Relaxed structures from a DFT study of SiF2CH3 adsorbed on Si-terminated PtSi(011) (axes b < a < c)

They can include metastable forms and reference structures, such as a clean host or a free molecule. Learned potentials proposed many of the starting structures, and made any amorphous part.

A slab (CF2H3Pt48Si49), relaxed in rev-vdW-DF2 with the first 48 atoms held:
103
Lattice="13.2958 0 0 -5.9615 11.8844 0 0 0 25" pbc="T T F"
Si 6.135 1.099 6
Si 12.101 1.52 6
Si 1.321 4.07 6
Si 7.286 4.491 6
Si -3.494 7.041 6
Si 2.472 7.462 6
Si 4.988 10.012 6
Si -2.342 10.433 6
Pt 3.877 0.831 6.859
Pt 8.06 2.352 6.859
Pt -0.938 3.802 6.859
Pt 3.245 5.323 6.859
Pt 7.544 6.773 6.859
Pt -1.569 8.294 6.859
Pt 2.729 9.744 6.859
Pt 6.912 11.265 6.859
Pt 10.164 0.376 7.21
Pt 1.167 1.826 7.21
Pt 5.35 3.347 7.21
Pt 9.648 4.797 7.21
Pt 0.535 6.318 7.21
Pt 4.834 7.768 7.21
Pt -4.279 9.289 7.21
Pt 0.019 10.739 7.21
Si 7.906 0.108 8.069
Si 10.422 2.658 8.069
Si 3.091 3.079 8.069
Si 5.607 5.629 8.069
Si -1.723 6.051 8.069
Si 0.793 8.601 8.069
Si 6.758 9.022 8.069
Si -4.021 11.572 8.069
Si 4.608 0.151 9.099
Si 7.124 2.701 9.099
Si -0.206 3.122 9.099
Si 2.31 5.672 9.099
Si 8.275 6.093 9.099
Si -2.505 8.643 9.099
Si 3.461 9.065 9.099
Si 5.977 11.615 9.099
Pt 0.567 0.984 9.958
Pt 4.866 2.433 9.958
Pt 9.049 3.955 9.958
Pt 0.051 5.405 9.958
Pt 4.234 6.926 9.958
Pt 8.533 8.376 9.958
Pt -0.58 9.897 9.958
Pt 3.719 11.347 9.958
Pt 6.953 0.472 10.264
Pt 11.175 1.969 10.265
Pt 2.141 3.442 10.26
Pt 6.364 4.94 10.265
Pt -2.688 6.42 10.268
Pt 1.548 7.915 10.267
Pt 5.808 9.385 10.268
Pt -3.266 10.881 10.265
Si 2.846 1.3 11.12
Si 8.942 1.639 11.121
Si -1.978 4.274 11.101
Si 4.132 4.609 11.121
Si 6.516 7.24 11.12
Si -0.694 7.593 11.111
Si 1.7 10.216 11.124
Si 7.8 10.55 11.118
Si -0.422 1.21 12.279
Si 5.54 1.646 12.291
Si 8.065 4.188 12.296
Si 0.729 4.609 12.291
Si 3.243 7.166 12.283
Si 9.223 7.572 12.283
Si -1.571 10.143 12.289
Si 4.393 10.549 12.291
Pt 10.548 0.97 13.035
Pt 1.547 2.426 13.05
Pt 5.734 3.956 13.046
Pt 0.91 6.924 13.026
Pt 5.228 8.362 13.048
Pt -3.896 9.883 13.042
Pt 10.04 5.386 13.102
Pt 0.406 11.345 13.053
Pt 3.579 0.426 13.197
Pt 7.845 1.894 13.206
Pt -1.238 3.384 13.17
Pt 3.03 4.872 13.202
Pt 7.27 6.367 13.197
Pt -1.781 7.859 13.215
Pt 2.437 9.333 13.199
Pt 6.7 10.805 13.201
Si -0.986 5.698 14.105
Si 0.157 9.08 14.148
Si 1.303 0.162 14.163
Si 3.819 2.717 14.163
Si 9.785 3.128 14.152
Si 4.98 6.112 14.155
Si 7.499 8.655 14.169
Si 2.68 11.626 14.175
F 0.974 4.569 16.437
Si -0.415 5.379 16.365
F -0.114 6.831 16.992
H 11.474 3.48 17.068
C -1.678 4.515 17.41
H 10.65 5.034 17.361
H -1.341 4.495 18.458

A slab (CF2H3Pt48Si49), relaxed in rev-vdW-DF2 with the first 48 atoms held:
103
Lattice="13.2958 0 0 -5.9615 11.8844 0 0 0 25" pbc="T T F"
Si 6.135 1.099 6
Si 12.101 1.52 6
Si 1.321 4.07 6
Si 7.286 4.491 6
Si -3.494 7.041 6
Si 2.472 7.462 6
Si 4.988 10.012 6
Si -2.342 10.433 6
Pt 3.877 0.831 6.859
Pt 8.06 2.352 6.859
Pt -0.938 3.802 6.859
Pt 3.245 5.323 6.859
Pt 7.544 6.773 6.859
Pt -1.569 8.294 6.859
Pt 2.729 9.744 6.859
Pt 6.912 11.265 6.859
Pt 10.164 0.376 7.21
Pt 1.167 1.826 7.21
Pt 5.35 3.347 7.21
Pt 9.648 4.797 7.21
Pt 0.535 6.318 7.21
Pt 4.834 7.768 7.21
Pt -4.279 9.289 7.21
Pt 0.019 10.739 7.21
Si 7.906 0.108 8.069
Si 10.422 2.658 8.069
Si 3.091 3.079 8.069
Si 5.607 5.629 8.069
Si -1.723 6.051 8.069
Si 0.793 8.601 8.069
Si 6.758 9.022 8.069
Si -4.021 11.572 8.069
Si 4.608 0.151 9.099
Si 7.124 2.701 9.099
Si -0.206 3.122 9.099
Si 2.31 5.672 9.099
Si 8.275 6.093 9.099
Si -2.505 8.643 9.099
Si 3.461 9.065 9.099
Si 5.977 11.615 9.099
Pt 0.567 0.984 9.958
Pt 4.866 2.433 9.958
Pt 9.049 3.955 9.958
Pt 0.051 5.405 9.958
Pt 4.234 6.926 9.958
Pt 8.533 8.376 9.958
Pt -0.58 9.897 9.958
Pt 3.719 11.347 9.958
Pt 6.941 0.478 10.265
Pt 11.177 1.972 10.27
Pt 2.141 3.443 10.268
Pt 6.362 4.939 10.264
Pt -2.675 6.414 10.265
Pt 1.546 7.912 10.266
Pt 5.808 9.385 10.261
Pt -3.265 10.882 10.264
Si 2.848 1.298 11.12
Si 8.936 1.651 11.11
Si -1.967 4.274 11.125
Si 4.133 4.608 11.118
Si 6.513 7.242 11.118
Si -0.687 7.582 11.123
Si 1.69 10.217 11.1
Si 7.8 10.552 11.12
Si -0.426 1.223 12.284
Si 5.554 1.63 12.283
Si 8.057 4.203 12.287
Si 0.725 4.607 12.292
Si 3.245 7.152 12.28
Si 9.208 7.588 12.29
Si -1.566 10.13 12.294
Si 4.394 10.552 12.292
Pt 10.537 0.978 13.037
Pt 1.559 2.42 13.047
Pt 5.732 3.942 13.041
Pt 0.918 6.913 13.037
Pt -3.896 9.899 13.044
Pt 10.035 5.404 13.053
Pt 5.212 8.369 13.051
Pt 0.409 11.327 13.092
Pt 3.6 0.425 13.197
Pt 7.847 1.917 13.209
Pt -1.232 3.39 13.201
Pt 3.032 4.863 13.201
Pt 7.245 6.368 13.196
Pt -1.784 7.838 13.208
Pt 2.429 9.328 13.17
Pt 6.696 10.815 13.204
Si 9.782 3.14 14.149
Si 2.673 11.641 14.109
Si 1.311 0.169 14.158
Si 3.832 2.713 14.166
Si -0.99 5.684 14.174
Si 4.97 6.103 14.165
Si 7.492 8.657 14.16
Si 0.159 9.075 14.152
H 4.549 9.296 16.395
H 5.551 10.769 16.419
Si 3.152 11.326 16.391
C 4.637 10.307 16.82
F 9.269 0.903 17.049
F 1.845 10.667 17.061
H 4.728 10.227 17.914

A slab (CF2H3Pt48Si49), relaxed in rev-vdW-DF2 with the first 48 atoms held:
103
Lattice="13.2958 0 0 -5.9615 11.8844 0 0 0 25" pbc="T T F"
Si 6.135 1.099 6
Si 12.101 1.52 6
Si 1.321 4.07 6
Si 7.286 4.491 6
Si -3.494 7.041 6
Si 2.472 7.462 6
Si 4.988 10.012 6
Si -2.342 10.433 6
Pt 3.877 0.831 6.859
Pt 8.06 2.352 6.859
Pt -0.938 3.802 6.859
Pt 3.245 5.323 6.859
Pt 7.544 6.773 6.859
Pt -1.569 8.294 6.859
Pt 2.729 9.744 6.859
Pt 6.912 11.265 6.859
Pt 10.164 0.376 7.21
Pt 1.167 1.826 7.21
Pt 5.35 3.347 7.21
Pt 9.648 4.797 7.21
Pt 0.535 6.318 7.21
Pt 4.834 7.768 7.21
Pt -4.279 9.289 7.21
Pt 0.019 10.739 7.21
Si 7.906 0.108 8.069
Si 10.422 2.658 8.069
Si 3.091 3.079 8.069
Si 5.607 5.629 8.069
Si -1.723 6.051 8.069
Si 0.793 8.601 8.069
Si 6.758 9.022 8.069
Si -4.021 11.572 8.069
Si 4.608 0.151 9.099
Si 7.124 2.701 9.099
Si -0.206 3.122 9.099
Si 2.31 5.672 9.099
Si 8.275 6.093 9.099
Si -2.505 8.643 9.099
Si 3.461 9.065 9.099
Si 5.977 11.615 9.099
Pt 0.567 0.984 9.958
Pt 4.866 2.433 9.958
Pt 9.049 3.955 9.958
Pt 0.051 5.405 9.958
Pt 4.234 6.926 9.958
Pt 8.533 8.376 9.958
Pt -0.58 9.897 9.958
Pt 3.719 11.347 9.958
Pt 6.953 0.473 10.264
Pt 11.174 1.969 10.265
Pt 2.141 3.442 10.26
Pt 6.364 4.94 10.265
Pt -2.688 6.42 10.268
Pt 1.548 7.914 10.268
Pt 5.808 9.385 10.268
Pt -3.266 10.881 10.264
Si 2.846 1.3 11.12
Si 8.942 1.64 11.123
Si -1.978 4.275 11.098
Si 4.133 4.61 11.121
Si 6.516 7.24 11.12
Si -0.694 7.593 11.113
Si 1.701 10.216 11.124
Si 7.8 10.55 11.118
Si -0.422 1.209 12.279
Si 5.541 1.647 12.291
Si 8.064 4.188 12.296
Si 0.729 4.61 12.29
Si 3.242 7.166 12.282
Si 9.224 7.572 12.283
Si -1.57 10.143 12.288
Si 4.392 10.549 12.292
Pt 10.546 0.97 13.036
Pt 1.548 2.425 13.047
Pt 5.733 3.957 13.047
Pt 0.91 6.922 13.033
Pt 5.227 8.362 13.048
Pt -3.895 9.883 13.042
Pt 10.039 5.385 13.099
Pt 0.408 11.347 13.05
Pt 3.58 0.425 13.197
Pt 7.845 1.896 13.209
Pt -1.239 3.384 13.163
Pt 3.03 4.873 13.203
Pt 7.269 6.368 13.196
Pt -1.78 7.858 13.217
Pt 2.437 9.332 13.2
Pt 6.7 10.804 13.201
Si -0.988 5.696 14.106
Si 0.155 9.088 14.147
Si 1.304 0.163 14.16
Si 3.818 2.717 14.163
Si 9.79 3.13 14.152
Si 4.979 6.112 14.157
Si 7.499 8.655 14.168
Si 2.678 11.625 14.176
F 0.832 4.317 16.413
Si -0.433 5.311 16.359
F -1.658 4.508 17.028
H 0.815 7.345 16.981
C -0.061 6.813 17.379
H -0.915 7.505 17.386
H 0.154 6.508 18.414

A slab (CF2H3Pt48Si49), relaxed in rev-vdW-DF2 with the first 48 atoms held:
103
Lattice="13.2958 0 0 -5.9615 11.8844 0 0 0 25" pbc="T T F"
Si 6.135 1.099 6
Si 12.101 1.52 6
Si 1.321 4.07 6
Si 7.286 4.491 6
Si -3.494 7.041 6
Si 2.472 7.462 6
Si 4.988 10.012 6
Si -2.342 10.433 6
Pt 3.877 0.831 6.859
Pt 8.06 2.352 6.859
Pt -0.938 3.802 6.859
Pt 3.245 5.323 6.859
Pt 7.544 6.773 6.859
Pt -1.569 8.294 6.859
Pt 2.729 9.744 6.859
Pt 6.912 11.265 6.859
Pt 10.164 0.376 7.21
Pt 1.167 1.826 7.21
Pt 5.35 3.347 7.21
Pt 9.648 4.797 7.21
Pt 0.535 6.318 7.21
Pt 4.834 7.768 7.21
Pt -4.279 9.289 7.21
Pt 0.019 10.739 7.21
Si 7.906 0.108 8.069
Si 10.422 2.658 8.069
Si 3.091 3.079 8.069
Si 5.607 5.629 8.069
Si -1.723 6.051 8.069
Si 0.793 8.601 8.069
Si 6.758 9.022 8.069
Si -4.021 11.572 8.069
Si 4.608 0.151 9.099
Si 7.124 2.701 9.099
Si -0.206 3.122 9.099
Si 2.31 5.672 9.099
Si 8.275 6.093 9.099
Si -2.505 8.643 9.099
Si 3.461 9.065 9.099
Si 5.977 11.615 9.099
Pt 0.567 0.984 9.958
Pt 4.866 2.433 9.958
Pt 9.049 3.955 9.958
Pt 0.051 5.405 9.958
Pt 4.234 6.926 9.958
Pt 8.533 8.376 9.958
Pt -0.58 9.897 9.958
Pt 3.719 11.347 9.958
Pt 6.955 0.471 10.261
Pt 11.178 1.969 10.264
Pt 2.126 3.449 10.265
Pt 6.362 4.943 10.27
Pt -2.673 6.414 10.268
Pt 1.548 7.91 10.264
Pt 5.806 9.385 10.265
Pt -3.268 10.883 10.266
Si 2.837 1.304 11.1
Si 8.947 1.639 11.12
Si -1.966 4.269 11.12
Si 4.121 4.622 11.11
Si 6.514 7.245 11.125
Si -0.682 7.579 11.118
Si 1.699 10.213 11.118
Si 7.795 10.553 11.123
Si -0.419 1.216 12.294
Si 5.541 1.639 12.292
Si 8.055 4.194 12.284
Si 0.739 4.601 12.283
Si 3.243 7.174 12.287
Si 9.206 7.578 12.292
Si -1.57 10.123 12.28
Si 4.394 10.559 12.29
Pt 10.547 0.985 13.044
Pt 5.723 3.949 13.037
Pt 10.04 5.391 13.047
Pt 0.918 6.913 13.041
Pt -3.897 9.884 13.037
Pt 1.556 2.414 13.092
Pt 5.22 8.375 13.053
Pt 0.397 11.34 13.051
Pt 3.576 0.414 13.17
Pt 7.843 1.901 13.204
Pt -1.214 3.397 13.197
Pt 3.033 4.888 13.21
Pt 7.25 6.361 13.201
Pt -1.783 7.834 13.201
Pt 2.43 9.339 13.196
Pt 6.697 10.809 13.208
Si 3.82 2.728 14.109
Si 4.968 6.111 14.149
Si 1.306 0.161 14.153
Si 9.793 3.14 14.158
Si -0.983 5.684 14.166
Si 7.492 8.655 14.174
Si 0.156 9.074 14.166
Si 2.678 11.628 14.16
H 5.662 0.362 16.398
H 6.688 1.818 16.417
Si 4.298 2.413 16.392
C 5.767 1.372 16.82
F 4.476 3.874 17.044
F 2.982 1.776 17.066
H 5.859 1.294 17.915

A slab (CF2H3Pt48Si49), relaxed in rev-vdW-DF2 with the first 48 atoms held:
103
Lattice="13.2958 0 0 -5.9615 11.8844 0 0 0 25" pbc="T T F"
Si 6.135 1.099 6
Si 12.101 1.52 6
Si 1.321 4.07 6
Si 7.286 4.491 6
Si -3.494 7.041 6
Si 2.472 7.462 6
Si 4.988 10.012 6
Si -2.342 10.433 6
Pt 3.877 0.831 6.859
Pt 8.06 2.352 6.859
Pt -0.938 3.802 6.859
Pt 3.245 5.323 6.859
Pt 7.544 6.773 6.859
Pt -1.569 8.294 6.859
Pt 2.729 9.744 6.859
Pt 6.912 11.265 6.859
Pt 10.164 0.376 7.21
Pt 1.167 1.826 7.21
Pt 5.35 3.347 7.21
Pt 9.648 4.797 7.21
Pt 0.535 6.318 7.21
Pt 4.834 7.768 7.21
Pt -4.279 9.289 7.21
Pt 0.019 10.739 7.21
Si 7.906 0.108 8.069
Si 10.422 2.658 8.069
Si 3.091 3.079 8.069
Si 5.607 5.629 8.069
Si -1.723 6.051 8.069
Si 0.793 8.601 8.069
Si 6.758 9.022 8.069
Si -4.021 11.572 8.069
Si 4.608 0.151 9.099
Si 7.124 2.701 9.099
Si -0.206 3.122 9.099
Si 2.31 5.672 9.099
Si 8.275 6.093 9.099
Si -2.505 8.643 9.099
Si 3.461 9.065 9.099
Si 5.977 11.615 9.099
Pt 0.567 0.984 9.958
Pt 4.866 2.433 9.958
Pt 9.049 3.955 9.958
Pt 0.051 5.405 9.958
Pt 4.234 6.926 9.958
Pt 8.533 8.376 9.958
Pt -0.58 9.897 9.958
Pt 3.719 11.347 9.958
Pt 6.95 0.476 10.264
Pt 11.173 1.972 10.268
Pt 2.138 3.444 10.266
Pt 6.37 4.933 10.265
Pt -2.679 6.416 10.264
Pt 1.544 7.914 10.261
Pt 5.806 9.389 10.27
Pt -3.269 10.883 10.265
Si 2.844 1.3 11.122
Si 8.938 1.642 11.12
Si -1.975 4.274 11.118
Si 4.134 4.606 11.1
Si 6.524 7.242 11.11
Si -0.688 7.583 11.118
Si 1.694 10.217 11.12
Si 7.796 10.557 11.125
Si -0.448 1.227 12.292
Si 5.516 1.656 12.294
Si 8.022 4.21 12.283
Si 0.697 4.622 12.28
Si 3.221 7.173 12.291
Si 9.199 7.6 12.287
Si -1.587 10.147 12.29
Si 4.378 10.566 12.284
Pt 10.519 0.993 13.047
Pt 1.527 2.434 13.037
Pt 10.008 5.405 13.041
Pt 5.205 8.371 13.036
Pt 0.392 11.355 13.043
Pt 5.7 3.959 13.093
Pt 0.903 6.925 13.051
Pt -3.91 9.907 13.053
Pt 3.565 0.434 13.208
Pt 7.821 1.923 13.197
Pt -1.254 3.405 13.201
Pt 3.008 4.868 13.171
Pt 7.25 6.388 13.209
Pt -1.797 7.845 13.196
Pt 2.423 9.348 13.203
Pt 6.676 10.818 13.201
Si 4.966 6.123 14.111
Si 7.475 8.666 14.149
Si 1.283 0.178 14.174
Si 3.799 2.725 14.153
Si 9.762 3.156 14.166
Si -1.014 5.693 14.166
Si 0.138 9.092 14.16
Si 2.657 11.647 14.158
Si 4.474 6.417 16.395
H 2.032 6.74 16.394
H 2.889 8.301 16.427
C 2.891 7.276 16.824
F 5.707 7.227 17.04
F 4.487 4.958 17.074
H 2.776 7.316 17.918
